Relaxed surfaces of Sc31S30As10 (P-1)

Miller indices refer to the conventional cell with roughly a = 9.9 Å, b = 13.0 Å, c = 12.2 Å, alpha = 100.2°, beta = 86.7°, gamma = 109.1°. A slab's termination, or an adsorbate's site, needn't be the most stable one. Unless it was free, the lattice is the bulk crystal's, which may come from another functional.

A (001) slab (20 As, 60 S and 62 Sc atoms), relaxed in r2SCAN+rVV10:
142
Lattice="13.0078 0 0 -6.4786 18.7886 0 0 0 26.9964" pbc="T T F"
Sc 0.004 0.027 7.876
S 4.344 7.506 8.949
S 1.095 9.39 8.944
S -2.156 11.276 8.949
S 10.906 0.016 8.962
S 1.066 1.83 8.977
S 7.608 1.876 9.015
S 10.859 3.703 8.995
S 4.331 3.76 9.014
S 1.111 5.623 9.009
S 7.59 5.618 8.951
S -2.143 7.519 8.999
S 7.614 9.416 8.992
S 4.367 11.308 8.995
S 1.118 13.193 8.996
S 7.606 13.178 8.968
S -2.156 15.075 9.006
S 4.365 15.061 8.993
S 1.117 16.93 8.982
S -5.421 16.985 8.957
S -2.185 18.781 9.006
Sc 5.419 1.878 10.217
Sc 8.675 3.787 10.183
Sc -1.079 5.628 10.199
Sc 5.439 5.66 10.171
Sc 2.193 7.542 10.157
Sc 8.673 7.503 10.179
Sc -1.058 9.418 10.151
Sc 5.43 9.385 10.177
Sc 2.179 11.266 10.171
Sc 8.7 11.294 10.165
Sc -1.071 13.146 10.178
Sc 5.453 13.167 10.191
Sc 2.191 15.052 10.2
Sc -1.037 16.925 10.203
Sc 8.602 -0.001 10.283
Sc 2.208 3.823 10.303
Sc -4.286 14.968 10.268
Sc 2.275 0 10.407
Sc 11.875 1.972 10.414
Sc 5.392 16.821 10.389
As 9.759 5.622 11.933
S 0.028 7.531 11.947
As 6.514 7.511 11.927
S -3.225 9.413 11.946
As 3.268 9.392 11.922
As 0.017 11.28 11.916
S 6.539 11.297 11.95
As -3.231 13.147 11.935
S 0.005 0.017 11.993
As 3.258 1.898 11.974
S 9.755 1.873 11.974
As 0.024 3.769 11.964
S 6.516 3.767 11.964
S 3.279 5.659 11.957
S 3.286 13.18 11.966
As 6.54 15.021 11.958
S 0.029 15.058 11.966
S -3.231 16.92 11.974
As 3.254 16.921 11.969
As 0.009 18.786 11.965
Sc 1.095 9.41 13.447
Sc 4.348 0.006 13.531
Sc 1.094 1.888 13.538
Sc 7.6 1.887 13.523
Sc 4.349 3.764 13.525
Sc 10.846 3.763 13.496
Sc 1.099 5.645 13.5
Sc 7.596 5.644 13.471
Sc -2.157 7.52 13.459
Sc 4.345 7.52 13.474
Sc 7.596 9.402 13.465
Sc -2.146 11.283 13.461
Sc 4.357 11.275 13.467
Sc 1.102 13.161 13.476
Sc 7.613 13.152 13.504
Sc -2.147 15.044 13.493
Sc 4.364 15.035 13.521
Sc -5.396 16.913 13.535
Sc 1.109 16.921 13.529
Sc 4.371 18.786 13.549
S 11.917 1.877 15.049
S 8.666 3.749 15.04
As -1.087 5.639 15.033
S 5.429 5.641 15.032
S 2.19 7.535 15.022
As 8.687 7.51 15.022
S -1.068 9.39 15.004
As 5.458 9.411 15.032
As 2.212 11.276 15.028
S 8.697 11.276 15.023
S 5.437 13.138 15.03
As -1.074 13.176 15.039
S 2.181 15.016 15.03
S -1.073 16.899 15.047
As 8.677 0.015 15.074
As 5.431 1.897 15.07
As 2.185 3.785 15.064
As -4.311 15.05 15.061
As 5.45 16.916 15.08
S -4.317 18.783 15.051
Sc 0.07 7.436 16.582
Sc 9.67 9.408 16.589
Sc 0.074 11.375 16.607
Sc 9.737 5.585 16.694
Sc 3.343 9.409 16.713
Sc -3.255 13.228 16.728
Sc 6.515 0.023 16.819
Sc 3.272 1.905 16.817
Sc 9.752 1.866 16.84
Sc 6.506 3.747 16.825
Sc 0.016 3.779 16.797
Sc 3.269 5.621 16.814
Sc 6.525 7.529 16.78
Sc 6.503 11.271 16.794
Sc 3.275 13.144 16.797
Sc 0.013 15.03 16.805
Sc 6.537 15.05 16.819
Sc -3.234 16.902 16.832
Sc 3.287 16.93 16.825
Sc 6.524 18.778 16.845
S 1.08 1.888 17.997
S 7.601 1.902 18.047
S 4.354 3.789 18.046
S 10.833 3.785 17.988
S 7.613 5.648 17.982
S 1.085 5.705 18.002
S 4.336 7.531 17.981
S -2.129 7.577 18.02
S 1.039 9.391 18.034
S 7.651 9.415 17.991
S -2.121 11.211 18.039
S 4.349 11.266 18.014
S 1.101 13.135 18.003
S 7.623 13.121 17.99
S -2.14 15.019 18.028
S 4.348 15.003 18
S -5.386 16.92 18.047
S 1.099 16.888 18.001
S -2.148 18.781 18.004
S 10.849 0.018 18.052
Sc -1.067 9.38 19.121

A (11-1) slab (20 As, 60 S and 62 Sc atoms), relaxed in r2SCAN+rVV10:
142
Lattice="16.2372 0 0 -5.3912 15.3162 0 0 0 26.0864" pbc="T T F"
S 2.915 2.47 7.019
S 9.472 11.751 7.036
S 5.039 5.617 7.085
S 7.228 8.701 7.076
S -4.855 14.933 7.568
Sc 2.907 0.315 7.943
Sc 4.952 3.408 7.936
Sc 7.092 6.481 7.946
Sc 9.274 9.518 7.947
Sc 11.511 12.464 7.946
S -1.992 12.907 8.192
S 5.557 0.638 8.299
S 7.727 3.717 8.261
S 9.903 6.8 8.273
S 12.088 9.861 8.293
Sc 10.217 4.264 8.724
Sc 12.401 7.309 8.727
Sc -1.644 10.355 8.737
Sc 0.528 13.43 8.739
Sc 8.057 1.205 8.754
As 10.696 1.613 8.812
As 12.881 4.683 8.794
As -1.192 7.734 8.804
As 0.983 10.805 8.821
As 3.15 13.882 8.821
Sc -0.761 5.161 9.44
Sc 1.416 8.187 9.443
Sc 3.593 11.263 9.442
Sc 13.22 2.132 9.469
Sc 5.721 14.327 9.454
S 1.649 5.707 9.647
S -0.508 2.567 9.676
S 3.828 8.797 9.661
S 6.008 11.871 9.657
S 8.252 14.935 9.676
Sc 16.207 0.015 9.963
S 2.512 0.452 10.412
S 4.731 3.529 10.413
S 6.917 6.619 10.432
S 9.088 9.678 10.432
S 11.25 12.788 10.416
Sc 4.95 1.137 10.939
Sc 7.076 4.195 10.908
Sc 9.251 7.249 10.894
Sc 11.426 10.26 10.939
Sc -2.539 13.292 10.941
As 7.662 1.471 11.3
As 9.835 4.548 11.258
As 12.004 7.592 11.258
As -2.057 10.639 11.284
As 0.121 13.722 11.287
Sc 12.447 4.98 11.546
Sc -1.607 8.022 11.549
Sc 0.559 11.101 11.534
Sc 2.733 14.182 11.55
Sc 10.269 1.932 11.558
S -1.187 5.432 11.936
S 0.987 8.497 11.946
S 5.318 14.641 11.949
S 12.856 2.39 11.961
S 3.152 11.574 11.953
Sc -0.617 2.8 12.235
Sc 1.639 5.734 12.153
Sc 3.792 8.805 12.155
Sc 5.959 11.884 12.16
Sc 7.987 14.985 12.233
S 15.795 0.306 12.541
S 1.736 3.332 12.644
S 3.954 6.405 12.649
S 8.27 12.574 12.64
S 6.111 9.48 12.673
S 4.724 1.249 13.437
S 6.941 4.321 13.443
S 11.253 10.396 13.447
S -2.825 13.49 13.414
S 9.119 7.347 13.546
Sc 7.038 1.919 13.934
Sc 9.294 4.853 13.851
Sc 11.536 7.985 13.853
Sc -2.672 11.086 13.927
Sc -0.506 14.165 13.931
S 9.864 2.222 14.15
S 12.058 5.264 14.126
S -2.032 8.329 14.137
S 0.134 11.396 14.134
S 2.299 14.473 14.14
Sc 12.467 2.673 14.54
Sc -1.591 5.722 14.528
Sc 0.553 8.788 14.537
Sc 4.893 14.948 14.538
Sc 2.728 11.869 14.552
As 12.91 0.062 14.828
As 15.079 3.105 14.828
As 1.015 6.182 14.786
As 3.166 9.248 14.8
As 5.344 12.331 14.803
Sc 3.727 6.517 15.147
Sc 5.825 9.677 15.146
Sc 8.097 12.709 15.147
Sc 15.664 0.405 15.192
Sc 1.601 3.459 15.179
S 1.761 1.035 15.654
S 3.947 4.125 15.674
S 6.165 7.202 15.675
S 8.273 10.182 15.671
S 10.436 13.291 15.655
Sc 8.708 7.639 16.124
S 7.028 1.947 16.439
S 9.185 5.086 16.41
S 11.272 8.035 16.411
S -2.722 11.099 16.43
S -0.542 14.173 16.426
Sc 9.439 2.493 16.647
Sc 11.694 5.521 16.617
Sc -2.435 8.643 16.632
Sc -0.307 11.707 16.644
Sc 1.87 14.783 16.644
As 12.034 2.97 17.292
As -2.019 6.041 17.274
Sc 0.621 6.448 17.332
As 0.136 9.088 17.266
Sc 2.758 9.54 17.347
As 2.304 12.165 17.265
Sc 4.93 12.615 17.35
As 4.478 15.236 17.282
Sc 12.513 0.344 17.359
Sc 14.697 3.39 17.362
S 15.012 0.854 17.814
S 0.95 3.937 17.825
S 3.12 7.016 17.788
S 7.435 13.109 17.793
S 5.278 10.063 17.894
Sc 1.585 1.172 18.14
Sc 5.77 7.338 18.144
Sc 8.012 10.506 18.14
Sc 10.249 13.452 18.139
Sc 3.725 4.246 18.151
S 8.142 8.037 18.518
S 3.638 2.036 19.002
S -3.942 14.269 19.011
S 5.762 5.184 19.068
S 10.051 11.219 19.05

A (-142) slab (40 As, 120 S and 124 Sc atoms), relaxed in r2SCAN+rVV10:
284
Lattice="23.9528 0 0 5.4834 23.3572 0 0 0 23.19" pbc="T T F"
S 16.684 3.071 6.941
S 22.625 7.855 6.992
S 16.314 21.721 6.967
S 19.483 5.655 7.294
S 4.247 12.619 7.316
S 13.195 19.544 7.304
S 13.576 0.913 7.371
S 25.427 10.529 7.428
S 7.329 14.958 7.371
As 23.639 18.565 7.448
As 21.673 2.865 7.503
S 11.033 4.224 7.516
As 5.879 4.66 7.492
S 13.983 6.479 7.537
As 3.585 7.561 7.525
S 16.95 8.858 7.501
As 11.768 9.304 7.475
As 17.737 13.916 7.455
S 4.829 18.186 7.547
As 21.294 21.474 7.509
S 10.663 22.906 7.544
As 5.503 23.312 7.453
S 8.096 1.829 7.566
S 2.97 2.343 7.629
S 8.828 7.021 7.643
S 19.946 11.103 7.551
S 14.757 11.641 7.62
As 9.475 12.188 7.608
S 23.067 13.446 7.565
S 25.86 15.629 7.619
S 20.718 16.232 7.605
As 15.449 16.812 7.563
S 7.732 20.5 7.627
S 26.549 20.955 7.61
S 18.816 0.41 7.722
Sc 8.553 4.271 7.699
Sc 14.465 8.924 7.676
Sc 17.467 11.264 7.741
Sc 20.412 13.531 7.692
S 12.514 14.473 7.693
S 10.27 17.281 7.723
Sc 26.306 18.253 7.718
S 18.458 19.071 7.732
Sc 8.167 22.964 7.703
Sc 21.339 0.297 7.811
Sc 15.937 0.959 7.75
Sc 5.625 1.981 7.768
Sc 24.255 2.636 7.776
Sc 18.913 3.374 7.751
S 24.691 5.17 7.752
Sc 21.805 5.696 7.754
Sc 11.524 6.638 7.751
Sc 6.187 7.297 7.842
Sc 24.807 8.055 7.842
S 6.578 9.879 7.753
Sc 12.091 11.94 7.824
Sc 25.768 12.943 7.773
Sc 15.105 14.259 7.833
Sc 9.662 14.877 7.815
Sc 23.351 15.952 7.808
Sc 18.043 16.56 7.808
Sc 12.779 17.281 7.776
Sc 20.997 18.921 7.817
Sc 15.554 19.616 7.775
Sc 5.252 20.643 7.76
Sc 23.902 21.265 7.794
Sc 18.535 22.007 7.789
Sc 3.25 4.981 7.863
Sc 9.157 9.629 7.882
Sc 3.898 10.217 7.869
Sc 6.753 12.718 7.915
Sc 8.411 1.473 10.022
Sc 11.351 3.754 9.998
Sc 14.336 6.114 9.987
Sc 17.274 8.395 9.985
Sc 20.262 10.757 10.022
Sc 5.074 17.756 10.047
Sc 10.955 22.496 10.025
Sc 7.934 20.272 10.1
S 10.863 1.334 10.239
S 13.819 3.716 10.216
S 16.778 5.981 10.176
S 19.741 8.369 10.22
S 22.704 10.677 10.245
Sc 23.075 13.102 10.16
S 25.633 13.079 10.237
Sc 26.118 15.578 10.197
Sc 10.197 17.424 10.206
S 13.412 22.42 10.249
Sc 5.542 23.282 10.249
S 21.39 0.213 10.336
S 16.143 0.726 10.256
S 5.644 1.957 10.293
Sc 2.985 2.276 10.289
S 19.082 3.062 10.251
Sc 21.531 3.062 10.304
As 8.6 4.247 10.282
Sc 5.941 4.603 10.284
S 22.007 5.466 10.255
S 11.535 6.611 10.28
Sc 8.875 6.925 10.302
S 24.973 7.775 10.289
As 14.509 8.887 10.257
Sc 11.851 9.236 10.276
S 3.974 10.137 10.314
S 17.454 11.249 10.269
Sc 14.8 11.56 10.272
S 6.939 12.447 10.35
As 20.407 13.534 10.262
Sc 17.762 13.874 10.261
S 9.914 14.839 10.321
S 4.604 15.359 10.268
S 23.352 15.926 10.313
Sc 20.71 16.211 10.272
S 12.781 17.074 10.292
S 7.629 17.774 10.306
As 26.317 18.258 10.28
Sc 23.655 18.565 10.26
S 21.028 18.829 10.34
Sc 18.234 19.228 10.336
S 15.795 19.425 10.279
S 10.439 20 10.274
S 5.258 20.627 10.29
Sc 26.568 20.927 10.269
Sc 21.25 21.668 10.297
As 8.214 22.963 10.283
Sc 18.586 0.662 10.382
As 24.279 2.578 10.358
S 3.318 4.899 10.387
Sc 24.442 5.366 10.423
As 6.237 7.255 10.429
S 9.211 9.558 10.404
As 12.143 11.886 10.414
S 15.119 14.198 10.365
As 18.053 16.517 10.407
Sc 15.35 17.017 10.431
As 23.928 21.215 10.394
S 18.716 21.695 10.364
Sc 3.488 7.704 10.473
Sc 6.421 10.025 10.527
Sc 9.403 12.332 10.487
Sc 12.432 14.572 10.459
Sc 10.986 1.233 12.731
Sc 14.015 3.473 12.703
Sc 16.996 5.781 12.663
Sc 19.93 8.102 12.717
S 8.299 1.608 12.825
S 16.478 3.359 12.84
As 11.275 3.919 12.776
S 14.207 6.248 12.786
As 17.181 8.551 12.761
Sc 22.928 10.439 12.767
S 20.099 10.907 12.803
As 23.092 13.227 12.832
Sc 4.831 15.143 12.808
S 10.186 17.467 12.826
As 4.973 17.948 12.796
S 7.873 20.333 12.85
Sc 13.551 22.146 12.759
As 10.848 22.646 12.783
S 18.814 0.447 12.922
S 13.504 0.966 12.869
Sc 5.655 1.931 12.929
As 3.011 2.271 12.928
Sc 8.618 4.245 12.918
S 5.964 4.557 12.921
S 24.667 5.129 12.945
S 19.444 5.669 12.876
Sc 11.567 6.57 12.914
As 8.909 6.919 12.933
S 22.398 8.031 12.901
Sc 14.543 8.881 12.888
S 11.883 9.195 12.91
S 25.363 10.339 12.935
Sc 17.477 11.202 12.906
As 14.818 11.559 12.908
S 4.336 12.743 12.939
Sc 25.84 12.743 12.886
Sc 20.433 13.53 12.901
S 17.774 13.848 12.897
S 7.275 15.079 12.934
S 25.98 15.592 12.854
Sc 23.359 15.881 12.941
As 20.687 16.199 12.907
S 15.489 16.743 12.941
Sc 7.651 17.494 12.893
Sc 26.286 18.235 12.921
S 23.643 18.536 12.9
S 18.462 19.163 12.916
S 13.106 19.738 12.911
Sc 10.667 19.935 12.854
Sc 5.246 20.598 12.93
As 26.537 20.905 12.91
S 21.272 21.389 12.884
S 16.12 22.088 12.898
Sc 8.192 22.951 12.918
S 5.549 23.237 12.877
Sc 21.253 0.227 12.993
S 21.737 2.726 12.953
Sc 24.295 2.703 13.03
S 3.677 7.436 12.97
S 6.64 9.824 13.014
S 9.599 12.089 12.974
S 12.555 14.471 12.951
Sc 18.704 21.739 12.984
Sc 20.968 18.891 13.09
Sc 23.827 21.406 13.143
Sc 3.156 5.049 13.168
Sc 6.144 7.41 13.205
Sc 9.082 9.691 13.203
Sc 12.067 12.051 13.192
Sc 15.007 14.332 13.168
Sc 17.946 16.667 13.165
Sc 16.665 3.087 15.275
Sc 19.52 5.588 15.321
Sc 14.261 6.176 15.308
Sc 22.564 7.75 15.348
Sc 17.231 8.508 15.348
Sc 20.168 10.824 15.327
Sc 13.756 0.929 15.375
Sc 8.313 1.546 15.357
Sc 21.603 2.863 15.417
Sc 11.327 3.866 15.366
Sc 5.95 4.542 15.449
S 16.839 5.927 15.437
Sc 11.894 9.168 15.439
Sc 25.565 10.109 15.436
S 22.679 10.635 15.438
Sc 4.505 12.432 15.439
Sc 23.115 13.17 15.414
Sc 17.792 13.824 15.422
Sc 7.48 14.847 15.44
Sc 26.031 15.508 15.379
Sc 10.366 17.156 15.401
Sc 4.999 17.898 15.396
Sc 23.649 18.519 15.43
Sc 13.348 19.547 15.415
Sc 7.905 20.241 15.373
Sc 16.122 21.881 15.414
Sc 10.858 22.603 15.382
Sc 5.551 23.21 15.382
S 10.904 1.333 15.497
Sc 3.006 2.274 15.498
Sc 8.952 6.882 15.514
S 14.59 8.785 15.547
Sc 14.865 11.534 15.491
S 4.601 15.396 15.468
Sc 20.734 16.198 15.487
S 10.443 20.091 15.458
Sc 26.548 20.91 15.472
S 18.631 21.881 15.467
S 21.51 0.176 15.571
S 24.303 2.36 15.625
As 13.943 3.617 15.582
S 8.661 4.164 15.57
S 3.471 4.703 15.639
S 20.448 13.462 15.561
S 15.321 13.976 15.624
S 18.239 16.257 15.646
S 26.305 18.207 15.58
S 21.17 18.663 15.563
S 24.073 20.976 15.643
As 13.452 22.35 15.627
S 8.183 22.931 15.585
As 5.681 1.889 15.735
As 11.649 6.501 15.715
S 6.468 6.947 15.689
As 19.833 8.245 15.665
S 9.434 9.326 15.653
As 17.539 11.145 15.698
S 12.385 11.582 15.674
As 25.697 12.94 15.687
As 23.399 15.851 15.737
As 7.607 17.688 15.681
As 5.263 20.597 15.742
S 16.089 0.847 15.819
S 21.943 5.276 15.762
S 9.842 14.892 15.819
S 19.17 3.187 15.874
S 3.935 10.151 15.896
S 15.706 19.619 15.886
S 24.745 7.95 16.198
S 6.734 12.734 16.249
S 12.587 17.441 16.223

A (3-23) slab (40 As, 120 S and 124 Sc atoms), relaxed in r2SCAN+rVV10:
284
Lattice="15.361 0 0 6.1062 36.4215 0 0 0 23.173" pbc="T T F"
S 13.549 28.56 6.943
S 3.777 6.758 7.002
S 17.319 14.083 7.041
S 12.788 32.318 7.239
S 4.882 3.123 7.296
S 15.692 21.564 7.274
S 3.146 10.515 7.443
S 16.645 17.842 7.396
As 7.675 23.256 7.417
S 14.902 24.927 7.405
As 13.255 1.41 7.475
S 8.918 4.162 7.521
S 7.955 7.85 7.548
As 11.44 8.711 7.462
S 7.099 11.473 7.521
As 9.606 16.019 7.478
S 5.223 18.738 7.509
As 11.301 24.197 7.474
S 17.704 29.643 7.548
As 5.817 30.504 7.453
As 9.393 31.404 7.536
S 16.854 33.285 7.527
S 9.783 0.546 7.603
As 1.449 2.308 7.556
S 12.361 5.041 7.631
As 15.042 9.629 7.553
S 10.539 12.347 7.621
S 6.119 15.137 7.555
As 13.21 16.939 7.555
S 8.68 19.621 7.602
S 4.067 22.433 7.604
S 18.572 25.859 7.552
S 6.732 26.857 7.596
S 20.292 34.141 7.613
Sc 3.855 1.068 7.735
Sc 9.997 6.418 7.678
Sc 9.106 10.035 7.733
Sc 8.167 13.719 7.686
S 12.215 20.54 7.693
Sc 6.267 20.967 7.701
Sc 16.984 23.633 7.75
S 10.262 27.747 7.724
Sc 19.741 28.23 7.697
Sc 11.905 30.143 7.74
Sc 18.863 31.836 7.738
Sc 10.904 33.648 7.729
S 8.428 35.028 7.658
Sc 17.933 35.534 7.688
S 11.916 35.933 7.659
Sc 0.183 0.038 7.795
Sc 10.941 2.745 7.751
Sc 3.051 4.63 7.79
S 15.843 5.909 7.773
Sc 13.752 7.347 7.817
Sc 2.197 8.355 7.818
Sc 12.834 10.967 7.834
S 14.023 13.225 7.766
Sc 11.919 14.668 7.813
Sc 15.712 15.661 7.827
Sc 7.26 17.331 7.753
Sc 10.997 18.262 7.842
Sc 9.989 21.908 7.768
Sc 13.629 22.835 7.815
Sc 5.394 24.585 7.806
Sc 9.051 25.527 7.818
Sc 12.875 26.471 7.798
Sc 8.123 29.143 7.809
Sc 7.199 32.762 7.815
Sc 14.641 3.686 7.857
Sc 16.661 11.937 7.851
Sc 14.801 19.206 7.877
Sc 8.376 4.107 9.996
Sc 7.48 7.682 9.997
Sc 6.542 11.379 10
Sc 5.661 14.997 10.012
Sc 4.682 18.645 10.016
Sc 17.275 29.508 10.022
Sc 16.356 33.17 10.006
Sc 9.482 0.442 10.075
Sc 12.067 35.977 10.133
S 6.377 5.5 10.198
Sc 11.363 8.669 10.245
S 5.516 9.139 10.247
Sc 3.913 22.222 10.178
S 17.177 23.676 10.217
Sc 18.287 25.985 10.155
S 16.201 27.307 10.22
S 11.667 30.066 10.235
S 15.296 30.961 10.215
S 10.715 33.752 10.242
S 14.314 34.689 10.232
S 3.727 0.856 10.257
Sc 13.205 1.376 10.262
S 7.341 1.757 10.252
S 10.918 2.742 10.283
S 2.751 4.552 10.285
Sc 12.291 5.037 10.28
As 9.951 6.384 10.259
S 1.862 8.221 10.314
Sc 15.189 9.579 10.339
S 9.089 10.043 10.267
Sc 10.448 12.349 10.261
S 4.541 12.815 10.26
As 8.121 13.701 10.27
S 15.392 15.496 10.317
Sc 9.527 15.991 10.262
S 3.659 16.404 10.26
S 7.237 17.327 10.277
S 14.437 19.191 10.315
Sc 8.6 19.624 10.268
S 18.06 20.101 10.254
As 6.275 20.941 10.26
As 9.974 21.918 10.338
S 13.517 22.818 10.263
Sc 7.642 23.245 10.257
Sc 11.483 24.222 10.342
S 5.362 24.59 10.303
S 9.007 25.51 10.333
S 12.569 26.437 10.25
Sc 6.715 26.869 10.275
As 19.749 28.237 10.265
Sc 5.786 30.497 10.259
S 18.858 31.853 10.269
S 7.144 32.782 10.347
Sc 20.236 34.145 10.267
As 17.92 35.493 10.272
As 0.13 0.024 10.392
Sc 1.662 2.363 10.427
S 14.542 3.651 10.387
Sc 16.15 6.027 10.446
As 13.657 7.319 10.42
S 12.691 10.955 10.355
S 16.25 11.875 10.414
Sc 14.223 13.362 10.364
As 11.815 14.637 10.412
Sc 13.397 16.945 10.438
S 10.879 18.268 10.365
Sc 10.563 27.882 10.407
As 8.089 29.158 10.396
Sc 9.633 31.424 10.409
Sc 8.573 35.089 10.419
Sc 12.425 20.609 10.455
Sc 6.089 5.392 12.727
Sc 5.216 9.056 12.746
Sc 15.92 27.231 12.718
Sc 14.948 30.896 12.735
S 9.547 0.464 12.818
Sc 7.05 1.841 12.834
As 8.582 4.101 12.753
S 7.696 7.768 12.786
As 6.748 11.396 12.781
Sc 4.411 12.752 12.754
S 5.841 15.059 12.826
Sc 3.351 16.416 12.764
As 4.895 18.683 12.777
Sc 17.782 19.959 12.766
S 3.977 22.331 12.84
Sc 16.862 23.618 12.831
As 18.371 25.923 12.835
S 17.466 29.573 12.808
As 16.53 33.204 12.761
Sc 14.122 34.479 12.809
S 12.095 35.966 12.759
S 13.149 1.377 12.906
S 1.362 2.281 12.926
Sc 10.876 2.75 12.928
S 5.016 3.198 12.859
As 12.288 5.035 12.914
Sc 9.948 6.382 12.893
S 4.127 6.867 12.888
S 11.321 8.677 12.89
S 14.898 9.662 12.921
Sc 9.034 10.043 12.911
S 3.151 10.563 12.916
As 10.425 12.348 12.901
S 14.031 13.151 12.941
Sc 8.109 13.696 12.906
S 17.63 14.089 12.931
S 9.487 15.988 12.904
Sc 7.198 17.344 12.914
S 16.678 17.775 12.938
As 8.596 19.603 12.908
Sc 6.269 20.972 12.898
S 15.776 21.404 12.923
S 7.622 23.25 12.87
Sc 5.343 24.595 12.916
S 14.828 25.022 12.91
As 6.709 26.9 12.913
S 10.285 27.74 12.919
Sc 19.745 28.217 12.905
S 13.908 28.65 12.858
S 5.747 30.514 12.896
S 9.325 31.437 12.913
Sc 18.818 31.85 12.911
S 12.953 32.345 12.856
As 20.224 34.139 12.903
S 8.443 35.026 12.913
Sc 17.897 35.492 12.912
S 15.862 5.92 12.975
Sc 16.278 11.864 13.04
S 13.049 16.88 12.958
S 12.144 20.533 12.953
Sc 10.058 21.856 13.018
S 11.168 24.165 12.956
Sc 9.071 25.619 12.995
Sc 12.757 10.977 13.098
Sc 0.336 0.04 13.173
Sc 14.759 3.737 13.176
Sc 13.863 7.313 13.177
Sc 11.989 14.671 13.167
Sc 11.07 18.332 13.151
Sc 8.303 29.196 13.158
Sc 7.323 32.844 13.161
Sc 9.405 0.452 15.339
Sc 7.598 7.733 15.316
Sc 13.544 28.635 15.296
Sc 17.348 29.578 15.331
Sc 12.633 32.18 15.346
Sc 11.684 35.904 15.322
Sc 13.133 1.384 15.44
Sc 4.681 3.064 15.355
Sc 8.487 4.072 15.356
S 6.396 5.51 15.4
Sc 3.827 6.79 15.383
Sc 11.298 8.674 15.422
Sc 3.023 10.351 15.438
Sc 6.695 11.381 15.378
Sc 17.441 14.193 15.444
Sc 5.785 15.079 15.358
Sc 9.482 16.005 15.435
Sc 16.44 17.698 15.433
Sc 4.861 18.698 15.364
S 18.083 20.093 15.449
Sc 15.47 21.37 15.375
Sc 3.933 22.314 15.355
Sc 7.59 23.256 15.367
Sc 11.361 24.208 15.423
Sc 14.717 25.006 15.358
Sc 18.356 25.933 15.405
Sc 5.724 30.51 15.42
Sc 16.426 33.173 15.36
S 14.322 34.616 15.407
Sc 12.241 5.002 15.495
S 9.877 6.378 15.542
S 16.429 11.908 15.514
Sc 10.412 12.306 15.485
S 4.556 12.813 15.515
Sc 8.604 19.61 15.476
Sc 6.717 26.874 15.472
S 16.131 27.301 15.48
Sc 20.178 34.122 15.487
As 7.197 1.791 15.62
S 14.283 3.57 15.625
As 5.429 9.112 15.617
S 12.455 10.873 15.57
S 8.053 13.699 15.56
S 11.491 14.556 15.646
As 3.591 16.437 15.637
S 10.641 18.198 15.625
S 6.252 20.984 15.577
S 9.773 21.982 15.621
S 8.918 25.408 15.569
S 19.665 28.219 15.571
As 15.135 30.902 15.618
S 6.865 32.704 15.618
S 17.806 35.494 15.552
S 3.732 0.905 15.73
As 10.799 2.708 15.711
S 13.32 7.258 15.652
As 8.984 10.009 15.698
As 7.167 17.336 15.72
As 17.045 23.644 15.699
S 7.762 29.103 15.664
As 18.739 31.822 15.695
S 21.246 36.368 15.652
S 13.443 22.913 15.768
As 5.309 24.585 15.756
S 11.7 29.999 15.777
S 1.996 8.297 15.877
S 15.557 15.523 15.934
S 12.653 26.277 15.899
S 11.026 33.758 16.132
S 3.101 4.661 16.171
S 14.797 19.281 16.23

A (001) slab (10 As, 30 S and 31 Sc atoms), relaxed in r2SCAN+rVV10 with the first 40 atoms held:
71
Lattice="9.9371 0 0 4.2403 12.2973 0 0 0 25.4759" pbc="T T F"
Sc 4.293 0.813 10.214
Sc 7.079 3.293 10.218
Sc 3.532 4.531 10.184
Sc 9.936 5.733 10.195
Sc 6.364 6.981 10.192
Sc 2.828 8.162 10.212
Sc 9.195 9.438 10.196
Sc 10.659 2.113 10.316
Sc 5.704 10.608 10.322
Sc 11.985 11.883 10.327
As 6.376 1.243 11.942
As 9.204 3.697 11.939
As 2.125 6.151 11.934
As 4.947 8.595 11.95
As 7.81 11.073 11.947
S 9.925 0.01 11.984
S 2.824 2.465 11.954
S 5.656 4.931 11.958
S 8.495 7.395 11.967
S 11.344 9.85 11.962
Sc 2.126 0.412 13.503
Sc 8.507 1.65 13.493
Sc 4.954 2.878 13.491
Sc 11.343 4.114 13.481
Sc 7.792 5.338 13.497
Sc 4.24 6.56 13.503
Sc 10.634 7.799 13.494
Sc 7.082 9.021 13.499
Sc 13.469 10.245 13.515
Sc 9.92 11.481 13.505
S 0.709 2.052 15.012
As 7.064 3.286 15.05
S 3.53 4.509 15.034
As 9.927 5.764 15.046
S 6.379 6.964 15.029
S 9.218 9.429 15.038
S 12.05 11.894 15.042
As 4.258 0.819 15.055
As 12.749 8.208 15.062
As 5.67 10.662 15.057
Sc 9.932 0.007 7.799
S 2.073 0.406 8.883
S 8.543 1.602 8.881
S 13.479 10.308 8.886
S 4.948 2.87 8.977
S 1.412 4.058 8.966
S 7.784 5.337 8.988
S 4.254 6.564 8.952
S 10.632 7.817 8.989
S 7.073 9.033 8.97
S 9.951 11.472 8.963
Sc 6.368 1.249 16.818
Sc 2.843 2.451 16.819
Sc 9.201 3.713 16.797
Sc 5.676 4.909 16.826
Sc 12.041 6.164 16.816
Sc 8.517 7.371 16.828
Sc 4.942 8.625 16.819
Sc 11.348 9.83 16.839
Sc 7.78 11.086 16.821
Sc 4.248 12.289 16.827
S 2.114 0.428 18.027
S 8.525 1.639 17.981
S 4.945 2.886 18.03
S 1.413 4.087 17.981
S 7.787 5.343 18.025
S 4.256 6.552 17.991
S 10.622 7.802 18.037
S 7.092 9.008 17.994
S 13.461 10.265 18.033
S 9.927 11.472 18
